Relaxed surfaces of Pt5Ni26AuBGe29Si2 (Pm)

Miller indices refer to the conventional cell with roughly a = 10.7 Å, b = 6.9 Å, c = 11.8 Å, beta = 89.7°. A slab's termination, or an adsorbate's site, needn't be the most stable one. Unless it was free, the lattice is the bulk crystal's, which may come from another functional.

A (011) slab (2 Au, 2 B, 58 Ge, 52 Ni, 10 Pt and 4 Si atoms), relaxed in RPBE with the first 49 atoms held:
128
Lattice="10.9729 0 0 0.0514 13.859 0 0 0 25.5261" pbc="T T F"
Ge 9.125 2.123 10.39
Ni 5.416 3.527 11.032
Ni 8.062 6.918 11.047
Ni 5.374 10.408 11.011
Ni 2.635 0.092 11.109
Ni 8.005 0.086 11.105
Ni 10.896 3.521 11.114
Ni 2.6 6.948 11.065
Pt 10.822 10.43 11.33
Pt 8.038 11.019 11.301
Ni 8.084 4.121 11.375
Ni 5.299 7.537 11.416
Ni 10.841 7.533 11.414
Ni 2.704 11.021 11.41
Ni 5.267 0.689 11.465
Ni 10.882 0.691 11.466
Ni 2.678 4.121 11.468
Ge 1.736 8.918 12.241
Ge 7.021 8.904 12.232
Ge 6.28 12.506 12.247
Ge 1.609 2.117 12.317
Ge 7 2.1 12.307
Ge 0.933 5.518 12.291
Ge 6.382 5.522 12.266
Ge 1.084 12.532 12.265
Ge 9.125 0.423 13.238
Ge 9.152 7.076 13.209
Ge 3.666 0.287 13.323
Ge 4.35 3.705 13.265
Ge 9.773 3.716 13.272
Ge 3.679 7.134 13.272
Ge 4.347 10.626 13.26
B 10.11 10.79 13.358
Pt 10.822 8.835 14.004
Au 8.249 11.929 14.037
Ni 10.896 1.724 14.124
Ni 2.613 5.114 14.106
Ni 8.037 5.129 14.115
Ni 5.374 8.543 14.136
Ni 2.705 12.092 14.135
Ni 5.416 1.655 14.169
Ni 8.084 2.239 14.529
Ni 2.678 2.321 14.484
Ni 5.356 5.73 14.474
Ni 10.827 5.73 14.474
Pt 8.038 9.088 14.536
Ni 2.704 9.185 14.486
Ni 5.439 12.739 14.521
Pt 10.925 12.668 14.478
Ge 9.01 3.958 7.1
Ge 9.059 10.553 7.128
Ge 4.391 0.204 7.253
Ge 3.632 3.715 7.334
Ge 4.394 7.133 7.293
Ge 9.83 7.153 7.322
Ge 3.672 10.602 7.325
B 9.818 0.237 7.888
Au 7.941 1.715 7.901
Pt 10.83 12.171 8.086
Ni 2.718 1.645 8.181
Pt 10.666 2.184 8.239
Ni 10.803 5.108 8.22
Ni 2.687 8.533 8.197
Ni 8.1 8.593 8.185
Ni 5.393 11.989 8.237
Ni 5.359 5.089 8.258
Pt 8.158 12.756 8.268
Ni 2.704 5.783 8.443
Ni 10.765 9.232 8.404
Ni 5.361 9.269 8.444
Ni 2.757 12.691 8.404
Ni 5.325 2.377 8.465
Ni 8.151 5.772 8.513
Ge 1.562 3.735 9.134
Ge 0.924 7.197 9.135
Ge 1.6 10.616 9.11
Si 7.104 10.622 9.057
Ge 1.036 0.303 9.204
Ge 6.245 0.256 9.236
Si 7.043 3.811 9.179
Ge 6.385 7.202 9.154
Ge 9.187 8.886 10.221
Ge 3.719 8.967 10.249
Ge 3.681 2.12 10.281
Ge 4.283 5.528 10.29
Ge 9.801 5.514 10.304
Ge 4.274 12.44 10.266
Ge 9.856 12.572 10.399
Si 7.004 7.058 15.244
Ge 1.552 7.175 15.246
Si 7.003 0.297 15.276
Ge 1.606 0.366 15.341
Ge 0.955 3.732 15.259
Ge 6.421 3.709 15.272
Ge 6.305 10.639 15.346
Ge 1.123 10.665 15.374
Ge 4.312 2.077 16.406
Ge 9.841 2.06 16.422
Ge 9.128 5.414 16.374
Ge 3.632 5.527 16.37
Ge 4.314 8.975 16.419
Ge 3.699 12.476 16.404
Ge 9.901 9.152 16.495
Ge 9.216 12.504 16.672
Ni 5.443 0.038 17.021
Ni 5.427 6.917 17.008
Ni 8.006 3.429 17.116
Ni 2.548 3.478 17.105
Ni 0.021 0.039 17.206
Ni 8.028 0.727 17.237
Ni 2.624 10.429 17.221
Ni 7.997 10.465 17.162
Ni 10.918 4.126 17.35
Ni 5.363 4.153 17.307
Pt 10.924 6.935 17.265
Ni 2.606 7.619 17.334
Pt 8.038 7.631 17.331
Ni 2.623 0.705 17.41
Ni 5.378 11.108 17.417
Ni 11.012 11.14 17.423
Ge 6.319 2.083 18.242
Ge 0.898 2.114 18.28
Ge 7.066 5.49 18.29
Ge 7.078 12.556 18.265
Ge 1.727 5.494 18.361
Ge 0.968 9.083 18.41
Ge 6.266 9.064 18.356
Ge 1.756 12.521 18.355

A (011) slab (2 Au, 2 B, 58 Ge, 52 Ni, 10 Pt and 4 Si atoms), relaxed in RPBE with the first 64 atoms held:
128
Lattice="10.9729 0 0 0.0514 13.859 0 0 0 25.5261" pbc="T T F"
Ge 9.01 3.958 5.85
Ge 9.059 10.553 5.878
Ge 4.391 0.204 6.003
Ge 4.394 7.133 6.043
Ge 3.632 3.715 6.084
Ge 9.83 7.153 6.072
Ge 3.672 10.602 6.075
B 9.818 0.237 6.638
Au 7.941 1.715 6.651
Pt 10.83 12.171 6.836
Ni 2.718 1.645 6.931
Ni 2.687 8.533 6.947
Ni 8.1 8.593 6.935
Pt 10.666 2.184 6.989
Ni 5.359 5.089 7.008
Ni 10.803 5.108 6.97
Ni 5.393 11.989 6.987
Pt 8.158 12.756 7.018
Ni 5.325 2.377 7.215
Ni 2.704 5.783 7.193
Ni 10.765 9.232 7.154
Ni 5.361 9.269 7.194
Ni 2.757 12.691 7.154
Ni 8.151 5.772 7.263
Si 7.104 10.622 7.807
Ge 1.562 3.735 7.884
Si 7.043 3.811 7.929
Ge 0.924 7.197 7.885
Ge 6.385 7.202 7.904
Ge 1.6 10.616 7.86
Ge 1.036 0.303 7.954
Ge 6.245 0.256 7.986
Ge 3.681 2.12 9.031
Ge 4.283 5.528 9.04
Ge 9.187 8.886 8.971
Ge 3.719 8.967 8.999
Ge 4.274 12.44 9.016
Ge 9.125 2.123 9.14
Ge 9.801 5.514 9.054
Ge 9.856 12.572 9.149
Ni 5.416 3.527 9.782
Ni 2.6 6.948 9.815
Ni 8.062 6.918 9.797
Ni 5.374 10.408 9.761
Ni 2.635 0.092 9.859
Ni 8.005 0.086 9.855
Ni 10.896 3.521 9.864
Ni 8.084 4.121 10.125
Pt 10.822 10.43 10.08
Pt 8.038 11.019 10.051
Ni 5.267 0.689 10.215
Ni 10.882 0.691 10.216
Ni 2.678 4.121 10.218
Ni 5.299 7.537 10.166
Ni 10.841 7.533 10.164
Ni 2.704 11.021 10.16
Ge 0.933 5.518 11.041
Ge 6.382 5.522 11.016
Ge 1.736 8.918 10.991
Ge 7.021 8.904 10.982
Ge 1.084 12.532 11.015
Ge 6.28 12.506 10.997
Ge 1.609 2.117 11.067
Ge 7 2.1 11.057
Ge 9.144 0.47 11.993
Ge 4.346 3.789 12.022
Ge 9.748 3.789 12.031
Ge 3.711 7.216 12.037
Ge 9.151 7.158 11.961
Ge 4.352 10.686 12.015
Ge 3.663 0.361 12.072
B 10.093 10.835 12.14
Pt 10.829 8.908 12.775
Au 8.248 12.024 12.845
Ni 5.398 1.736 12.937
Ni 10.867 1.823 12.895
Ni 2.632 5.225 12.882
Ni 8.068 5.241 12.926
Ni 2.719 12.179 12.897
Ni 5.381 8.624 12.966
Ni 2.696 2.405 13.196
Ni 5.362 5.805 13.216
Ni 10.795 5.805 13.171
Pt 8.073 9.183 13.241
Ni 2.746 9.252 13.202
Pt 10.911 12.715 13.208
Ni 5.388 12.788 13.226
Ni 8.119 2.282 13.277
Si 6.987 0.345 14.003
Ge 0.963 3.82 13.998
Ge 6.441 3.772 14.005
Ge 1.542 7.245 13.997
Si 7.023 7.151 13.997
Ge 1.593 0.444 14.069
Ge 1.156 10.732 14.122
Ge 6.313 10.707 14.099
Ge 9.149 5.503 15.15
Ge 3.639 5.62 15.131
Ge 9.849 2.147 15.186
Ge 4.308 2.166 15.154
Ge 4.308 9.065 15.202
Ge 3.697 12.556 15.157
Ge 9.913 9.234 15.258
Ge 9.224 12.588 15.461
Ni 5.439 0.122 15.746
Ni 5.439 7.009 15.744
Ni 2.55 3.566 15.845
Ni 0.032 0.123 15.945
Ni 8.01 3.515 15.856
Ni 8.005 10.547 15.903
Ni 8.021 0.813 15.959
Ni 5.372 4.238 16.036
Pt 10.935 7.019 16.035
Ni 2.627 10.517 15.994
Ni 2.621 0.788 16.14
Ni 10.934 4.207 16.104
Ni 2.604 7.7 16.09
Pt 8.049 7.718 16.09
Ni 0.058 11.223 16.165
Ni 5.382 11.193 16.167
Ge 0.912 2.195 17.033
Ge 6.321 2.166 16.977
Ge 7.064 5.574 17.034
Ge 7.069 12.652 17.015
Ge 1.738 5.573 17.123
Ge 6.281 9.156 17.112
Ge 1.763 12.613 17.112
Ge 0.971 9.17 17.178

A (011) slab with H2O added as an adsorbate (2 Au, 2 B, 58 Ge, 2 H, 52 Ni, 1 O, 10 Pt and 4 Si atoms), relaxed in RPBE with the first 64 atoms held:
131
Lattice="10.9729 0 0 0.0514 13.859 0 0 0 25.5261" pbc="T T F"
Ge 1.727 5.494 5.916
Ge 0.968 9.083 5.866
Ge 6.266 9.064 5.921
Ge 1.756 12.521 5.921
Ge 0.898 2.114 5.996
Ge 6.319 2.083 6.034
Ge 7.066 5.49 5.986
Ge 7.078 12.556 6.011
Ni 2.623 0.705 6.866
Ni 10.918 4.126 6.926
Ni 2.606 7.619 6.942
Pt 8.038 7.631 6.945
Ni 5.378 11.108 6.859
Ni 11.012 11.14 6.853
Ni 8.028 0.727 7.039
Ni 5.363 4.153 6.969
Pt 10.924 6.935 7.011
Ni 0.021 0.039 7.07
Ni 2.624 10.429 7.055
Ni 7.997 10.465 7.114
Ni 8.006 3.429 7.161
Ni 2.548 3.478 7.171
Ni 5.443 0.038 7.256
Ni 5.427 6.917 7.268
Ge 9.216 12.504 7.604
Ge 9.901 9.152 7.781
Ge 4.312 2.077 7.87
Ge 9.841 2.06 7.854
Ge 9.128 5.414 7.902
Ge 3.632 5.527 7.906
Ge 4.314 8.975 7.857
Ge 3.699 12.476 7.873
Ge 1.606 0.366 8.936
Ge 6.305 10.639 8.93
Ge 1.123 10.665 8.902
Si 7.003 0.297 9
Ge 0.955 3.732 9.017
Ge 6.421 3.709 9.004
Si 7.004 7.058 9.032
Ge 1.552 7.175 9.03
Ni 8.084 2.239 9.747
Pt 8.038 9.088 9.741
Ni 2.678 2.321 9.792
Ni 5.356 5.73 9.802
Ni 10.827 5.73 9.802
Ni 2.704 9.185 9.79
Ni 5.439 12.739 9.755
Pt 10.925 12.668 9.798
Ni 5.416 1.655 10.107
Ni 5.374 8.543 10.14
Ni 2.705 12.092 10.141
Ni 10.896 1.724 10.152
Ni 2.613 5.114 10.17
Ni 8.037 5.129 10.161
Au 8.249 11.929 10.239
Pt 10.822 8.835 10.272
B 10.11 10.79 10.918
Ge 3.666 0.287 10.953
Ge 9.125 0.423 11.038
Ge 4.35 3.705 11.011
Ge 9.773 3.716 11.005
Ge 3.679 7.134 11.005
Ge 4.347 10.626 11.016
Ge 9.152 7.076 11.067
Ge 1.59 2.022 11.982
Ge 6.992 2.042 11.977
Ge 0.942 5.441 11.985
Ge 6.394 5.44 12.006
Ge 7.007 8.84 12.034
Ge 1.728 8.856 12.033
Ge 6.296 12.446 12.045
Ge 1.062 12.476 12.02
Ni 5.294 0.612 12.854
Ni 10.873 0.605 12.934
Ni 2.634 4.021 12.859
Ni 8.058 4.034 12.949
Ni 5.329 7.436 12.865
Ni 10.868 7.444 12.869
Pt 10.833 10.372 12.897
Ni 2.674 10.942 12.885
Pt 8.021 10.925 13.015
Ni 7.99 0.04 13.146
Ni 10.921 3.435 13.116
Ni 2.583 0.031 13.162
Ni 5.423 3.455 13.241
Ni 2.575 6.884 13.182
Ni 8.041 6.852 13.192
Ni 5.398 10.376 13.238
Ge 9.161 2.059 13.908
Ge 9.808 12.495 13.917
Ge 3.684 2.036 13.999
Ge 9.798 5.436 13.952
Ge 4.265 5.454 13.973
Ge 9.203 8.806 14.042
Ge 3.749 8.897 14.005
Ge 4.249 12.385 14.006
Ge 6.273 0.143 15.064
Ge 1.573 3.662 15.138
Si 7.043 3.701 15.115
Ge 0.929 7.106 15.145
Ge 6.384 7.104 15.118
Ge 0.983 0.187 15.156
Ge 1.621 10.5 15.155
Si 7.115 10.529 15.253
Ni 8.151 5.671 15.734
Ni 5.328 2.27 15.805
Ni 2.711 5.696 15.831
Ni 5.366 9.175 15.823
Ni 10.767 9.133 15.863
Ni 2.749 12.59 15.887
Pt 10.718 2.159 16.042
Ni 5.352 4.989 15.999
Ni 10.804 5.029 16.04
Ni 5.383 11.891 16.025
Ni 2.708 1.549 16.096
Ni 2.709 8.432 16.053
Ni 8.103 8.487 16.075
Pt 8.167 12.632 16.072
Pt 10.845 11.996 16.163
Au 7.996 1.591 16.331
B 9.837 0.132 16.723
Ge 3.635 3.618 16.946
Ge 9.828 7.054 16.947
Ge 4.388 0.11 17.016
Ge 4.407 7.036 16.989
Ge 3.677 10.495 16.959
Ge 9.015 3.867 17.162
Ge 9.067 10.429 17.174
O 10.158 0.178 18.377
H 10.747 0.963 18.477
H 10.749 13.233 18.559

A (011) slab with H2O added as an adsorbate (2 Au, 2 B, 58 Ge, 2 H, 52 Ni, 1 O, 10 Pt and 4 Si atoms), relaxed in RPBE with the first 64 atoms held:
131
Lattice="10.9729 0 0 0.0514 13.859 0 0 0 25.5261" pbc="T T F"
Ge 1.727 5.494 5.916
Ge 0.968 9.083 5.866
Ge 6.266 9.064 5.921
Ge 1.756 12.521 5.921
Ge 0.898 2.114 5.996
Ge 6.319 2.083 6.034
Ge 7.066 5.49 5.986
Ge 7.078 12.556 6.011
Ni 2.623 0.705 6.866
Ni 10.918 4.126 6.926
Ni 2.606 7.619 6.942
Pt 8.038 7.631 6.945
Ni 5.378 11.108 6.859
Ni 11.012 11.14 6.853
Ni 8.028 0.727 7.039
Ni 5.363 4.153 6.969
Pt 10.924 6.935 7.011
Ni 0.021 0.039 7.07
Ni 2.624 10.429 7.055
Ni 7.997 10.465 7.114
Ni 8.006 3.429 7.161
Ni 2.548 3.478 7.171
Ni 5.443 0.038 7.256
Ni 5.427 6.917 7.268
Ge 9.216 12.504 7.604
Ge 9.901 9.152 7.781
Ge 4.312 2.077 7.87
Ge 9.841 2.06 7.854
Ge 9.128 5.414 7.902
Ge 3.632 5.527 7.906
Ge 4.314 8.975 7.857
Ge 3.699 12.476 7.873
Ge 1.606 0.366 8.936
Ge 6.305 10.639 8.93
Ge 1.123 10.665 8.902
Si 7.003 0.297 9
Ge 0.955 3.732 9.017
Ge 6.421 3.709 9.004
Si 7.004 7.058 9.032
Ge 1.552 7.175 9.03
Ni 8.084 2.239 9.747
Pt 8.038 9.088 9.741
Ni 2.678 2.321 9.792
Ni 5.356 5.73 9.802
Ni 10.827 5.73 9.802
Ni 2.704 9.185 9.79
Ni 5.439 12.739 9.755
Pt 10.925 12.668 9.798
Ni 5.416 1.655 10.107
Ni 5.374 8.543 10.14
Ni 2.705 12.092 10.141
Ni 10.896 1.724 10.152
Ni 2.613 5.114 10.17
Ni 8.037 5.129 10.161
Au 8.249 11.929 10.239
Pt 10.822 8.835 10.272
B 10.11 10.79 10.918
Ge 3.666 0.287 10.953
Ge 9.125 0.423 11.038
Ge 4.35 3.705 11.011
Ge 9.773 3.716 11.005
Ge 3.679 7.134 11.005
Ge 4.347 10.626 11.016
Ge 9.152 7.076 11.067
Ge 1.591 2.029 11.98
Ge 6.992 2.045 11.979
Ge 0.943 5.441 11.986
Ge 6.393 5.444 12.009
Ge 7.007 8.841 12.036
Ge 1.735 8.855 12.032
Ge 6.3 12.449 12.047
Ge 1.068 12.47 12.014
Ni 5.293 0.616 12.849
Ni 10.875 0.602 12.919
Ni 2.629 4.022 12.879
Ni 5.325 7.441 12.872
Ni 10.868 7.443 12.866
Pt 10.838 10.358 12.891
Ni 2.673 10.944 12.898
Ni 8.055 4.037 12.96
Pt 8.023 10.926 13.02
Ni 2.59 0.031 13.142
Ni 10.918 3.434 13.115
Ni 8.002 0.037 13.16
Ni 5.419 3.459 13.244
Ni 2.572 6.885 13.184
Ni 8.04 6.856 13.194
Ni 5.394 10.377 13.238
Ge 9.157 2.062 13.911
Ge 9.839 12.481 13.895
Ge 3.682 2.038 14.008
Ge 9.798 5.436 13.958
Ge 4.264 5.458 13.977
Ge 9.207 8.806 14.048
Ge 3.741 8.902 14.012
Ge 4.253 12.389 14.01
Ge 1.045 0.214 15.118
Ge 6.249 0.172 15.061
Si 7.032 3.722 15.124
Ge 0.919 7.115 15.144
Ge 6.385 7.116 15.124
Ge 1.542 3.645 15.161
Ge 1.594 10.532 15.173
Si 7.103 10.539 15.25
Ni 8.153 5.686 15.743
Ni 5.316 2.292 15.827
Ni 2.697 5.699 15.823
Ni 5.358 9.185 15.827
Ni 10.763 9.147 15.875
Ni 2.76 12.6 15.896
Ni 5.346 5.01 16.009
Ni 5.383 11.907 16.035
Pt 8.159 12.674 16.03
Ni 2.723 1.566 16.117
Pt 10.663 2.097 16.078
Ni 10.792 5.031 16.055
Ni 2.692 8.448 16.058
Ni 8.104 8.504 16.081
Pt 10.829 12.077 16.208
B 9.816 0.147 16.41
Au 7.939 1.633 16.387
Ge 4.395 0.119 17.047
Ge 3.626 3.645 16.95
Ge 4.388 7.048 16.984
Ge 9.827 7.069 16.96
Ge 3.67 10.508 16.954
Ge 9 3.885 17.187
Ge 9.057 10.459 17.164
H 1.184 13.771 19.424
H 1.169 1.43 19.522
O 1.568 0.633 19.907

A (011) slab with H2O added as an adsorbate (2 Au, 2 B, 58 Ge, 2 H, 52 Ni, 1 O, 10 Pt and 4 Si atoms), relaxed in RPBE with the first 64 atoms held:
131
Lattice="10.9729 0 0 0.0514 13.859 0 0 0 25.5261" pbc="T T F"
Ge 9.01 3.958 5.85
Ge 9.059 10.553 5.878
Ge 4.391 0.204 6.003
Ge 4.394 7.133 6.043
Ge 3.632 3.715 6.084
Ge 9.83 7.153 6.072
Ge 3.672 10.602 6.075
B 9.818 0.237 6.638
Au 7.941 1.715 6.651
Pt 10.83 12.171 6.836
Ni 2.718 1.645 6.931
Ni 2.687 8.533 6.947
Ni 8.1 8.593 6.935
Pt 10.666 2.184 6.989
Ni 5.359 5.089 7.008
Ni 10.803 5.108 6.97
Ni 5.393 11.989 6.987
Pt 8.158 12.756 7.018
Ni 5.325 2.377 7.215
Ni 2.704 5.783 7.193
Ni 10.765 9.232 7.154
Ni 5.361 9.269 7.194
Ni 2.757 12.691 7.154
Ni 8.151 5.772 7.263
Si 7.104 10.622 7.807
Ge 1.562 3.735 7.884
Si 7.043 3.811 7.929
Ge 0.924 7.197 7.885
Ge 6.385 7.202 7.904
Ge 1.6 10.616 7.86
Ge 1.036 0.303 7.954
Ge 6.245 0.256 7.986
Ge 3.681 2.12 9.031
Ge 4.283 5.528 9.04
Ge 9.187 8.886 8.971
Ge 3.719 8.967 8.999
Ge 4.274 12.44 9.016
Ge 9.125 2.123 9.14
Ge 9.801 5.514 9.054
Ge 9.856 12.572 9.149
Ni 5.416 3.527 9.782
Ni 2.6 6.948 9.815
Ni 8.062 6.918 9.797
Ni 5.374 10.408 9.761
Ni 2.635 0.092 9.859
Ni 8.005 0.086 9.855
Ni 10.896 3.521 9.864
Ni 8.084 4.121 10.125
Pt 10.822 10.43 10.08
Pt 8.038 11.019 10.051
Ni 5.267 0.689 10.215
Ni 10.882 0.691 10.216
Ni 2.678 4.121 10.218
Ni 5.299 7.537 10.166
Ni 10.841 7.533 10.164
Ni 2.704 11.021 10.16
Ge 0.933 5.518 11.041
Ge 6.382 5.522 11.016
Ge 1.736 8.918 10.991
Ge 7.021 8.904 10.982
Ge 1.084 12.532 11.015
Ge 6.28 12.506 10.997
Ge 1.609 2.117 11.067
Ge 7 2.1 11.057
Ge 9.146 0.471 11.993
Ge 4.344 3.788 12.02
Ge 9.749 3.788 12.03
Ge 3.711 7.213 12.038
Ge 9.152 7.155 11.962
Ge 4.352 10.687 12.015
Ge 3.662 0.362 12.072
B 10.087 10.83 12.137
Pt 10.828 8.904 12.776
Au 8.249 12.022 12.844
Ni 5.396 1.735 12.931
Ni 10.869 1.82 12.895
Ni 2.631 5.219 12.883
Ni 8.068 5.237 12.925
Ni 2.72 12.178 12.898
Ni 5.382 8.623 12.964
Ni 2.696 2.405 13.198
Ni 5.361 5.807 13.215
Ni 10.798 5.806 13.172
Pt 8.073 9.181 13.238
Ni 2.748 9.253 13.202
Pt 10.911 12.714 13.209
Ni 5.39 12.79 13.224
Ni 8.12 2.284 13.273
Si 6.984 0.352 14.007
Ge 0.959 3.816 13.999
Ge 6.442 3.771 14.007
Si 7.024 7.148 13.999
Ge 1.546 7.243 13.998
Ge 1.59 0.445 14.069
Ge 1.153 10.73 14.122
Ge 6.313 10.706 14.101
Ge 9.147 5.499 15.148
Ge 3.642 5.617 15.131
Ge 9.845 2.145 15.187
Ge 4.315 2.164 15.154
Ge 4.31 9.062 15.202
Ge 3.698 12.556 15.156
Ge 9.911 9.233 15.258
Ge 9.222 12.587 15.456
Ni 5.439 0.12 15.75
Ni 5.442 7.006 15.748
Ni 2.552 3.563 15.839
Ni 0.03 0.122 15.946
Ni 8.006 3.512 15.859
Ni 8.003 10.545 15.903
Ni 8.016 0.813 15.964
Ni 5.374 4.236 16.038
Pt 10.935 7.016 16.029
Ni 2.627 10.516 15.989
Ni 2.623 0.788 16.136
Ni 10.932 4.205 16.103
Ni 2.604 7.699 16.091
Pt 8.049 7.716 16.091
Ni 0.056 11.222 16.164
Ni 5.383 11.192 16.167
Ge 0.914 2.195 17.035
Ge 6.318 2.166 17
Ge 7.069 5.568 17.039
Ge 7.072 12.65 17.017
Ge 1.738 5.568 17.119
Ge 6.279 9.152 17.112
Ge 1.763 12.612 17.109
Ge 0.971 9.168 17.175
H 4.129 2.753 19.387
O 3.448 2.85 20.074
H 3.924 2.666 20.899

A (011) slab with NH3 added as an adsorbate (2 Au, 2 B, 58 Ge, 3 H, 1 N, 52 Ni, 10 Pt and 4 Si atoms), relaxed in RPBE with the first 64 atoms held:
132
Lattice="10.9729 0 0 0.0514 13.859 0 0 0 25.5261" pbc="T T F"
Ge 1.727 5.494 5.916
Ge 0.968 9.083 5.866
Ge 6.266 9.064 5.921
Ge 1.756 12.521 5.921
Ge 0.898 2.114 5.996
Ge 6.319 2.083 6.034
Ge 7.066 5.49 5.986
Ge 7.078 12.556 6.011
Ni 2.623 0.705 6.866
Ni 10.918 4.126 6.926
Ni 2.606 7.619 6.942
Pt 8.038 7.631 6.945
Ni 5.378 11.108 6.859
Ni 11.012 11.14 6.853
Ni 8.028 0.727 7.039
Ni 5.363 4.153 6.969
Pt 10.924 6.935 7.011
Ni 0.021 0.039 7.07
Ni 2.624 10.429 7.055
Ni 7.997 10.465 7.114
Ni 8.006 3.429 7.161
Ni 2.548 3.478 7.171
Ni 5.443 0.038 7.256
Ni 5.427 6.917 7.268
Ge 9.216 12.504 7.604
Ge 9.901 9.152 7.781
Ge 4.312 2.077 7.87
Ge 9.841 2.06 7.854
Ge 9.128 5.414 7.902
Ge 3.632 5.527 7.906
Ge 4.314 8.975 7.857
Ge 3.699 12.476 7.873
Ge 1.606 0.366 8.936
Ge 6.305 10.639 8.93
Ge 1.123 10.665 8.902
Si 7.003 0.297 9
Ge 0.955 3.732 9.017
Ge 6.421 3.709 9.004
Si 7.004 7.058 9.032
Ge 1.552 7.175 9.03
Ni 8.084 2.239 9.747
Pt 8.038 9.088 9.741
Ni 2.678 2.321 9.792
Ni 5.356 5.73 9.802
Ni 10.827 5.73 9.802
Ni 2.704 9.185 9.79
Ni 5.439 12.739 9.755
Pt 10.925 12.668 9.798
Ni 5.416 1.655 10.107
Ni 5.374 8.543 10.14
Ni 2.705 12.092 10.141
Ni 10.896 1.724 10.152
Ni 2.613 5.114 10.17
Ni 8.037 5.129 10.161
Au 8.249 11.929 10.239
Pt 10.822 8.835 10.272
B 10.11 10.79 10.918
Ge 3.666 0.287 10.953
Ge 9.125 0.423 11.038
Ge 4.35 3.705 11.011
Ge 9.773 3.716 11.005
Ge 3.679 7.134 11.005
Ge 4.347 10.626 11.016
Ge 9.152 7.076 11.067
Ge 1.59 2.021 11.981
Ge 6.994 2.041 11.976
Ge 0.942 5.442 11.984
Ge 6.395 5.439 12.005
Ge 7.006 8.84 12.034
Ge 1.729 8.855 12.033
Ge 6.297 12.444 12.045
Ge 1.063 12.476 12.021
Ni 5.294 0.611 12.848
Ni 10.874 0.603 12.931
Ni 2.636 4.022 12.854
Ni 8.06 4.033 12.949
Ni 5.329 7.435 12.865
Ni 10.869 7.445 12.868
Pt 10.832 10.372 12.896
Ni 2.673 10.94 12.884
Pt 8.022 10.923 13.019
Ni 7.99 0.04 13.146
Ni 10.923 3.437 13.113
Ni 2.58 0.033 13.165
Ni 5.426 3.455 13.239
Ni 2.575 6.884 13.182
Ni 8.039 6.851 13.193
Ni 5.398 10.376 13.239
Ge 9.169 2.058 13.909
Ge 9.808 12.496 13.919
Ge 3.687 2.037 13.995
Ge 9.799 5.437 13.951
Ge 4.265 5.452 13.973
Ge 9.203 8.804 14.04
Ge 3.75 8.896 14.006
Ge 4.247 12.384 14.003
Ge 6.269 0.139 15.062
Ge 1.58 3.668 15.131
Si 7.046 3.695 15.115
Ge 0.927 7.108 15.146
Ge 6.383 7.101 15.118
Ge 0.967 0.192 15.169
Ge 1.621 10.5 15.152
Si 7.114 10.528 15.257
Ni 8.15 5.666 15.735
Ni 5.33 2.267 15.802
Ni 2.712 5.698 15.833
Ni 5.365 9.173 15.826
Ni 10.763 9.135 15.862
Ni 2.743 12.594 15.879
Pt 10.722 2.18 16.026
Ni 5.354 4.986 15.998
Ni 10.805 5.032 16.039
Ni 5.377 11.89 16.023
Ni 2.709 1.548 16.087
Ni 2.709 8.432 16.053
Ni 8.102 8.485 16.075
Pt 8.159 12.622 16.073
Pt 10.841 11.996 16.153
Au 8.005 1.576 16.316
B 9.847 0.136 16.784
Ge 3.636 3.614 16.944
Ge 9.827 7.052 16.947
Ge 4.382 0.109 17.016
Ge 4.408 7.035 16.989
Ge 3.672 10.497 16.96
Ge 9.017 3.861 17.16
Ge 9.066 10.426 17.175
N 10.125 0.159 18.404
H 0.159 0.087 18.592
H 9.788 1.034 18.823
H 9.708 13.226 18.862
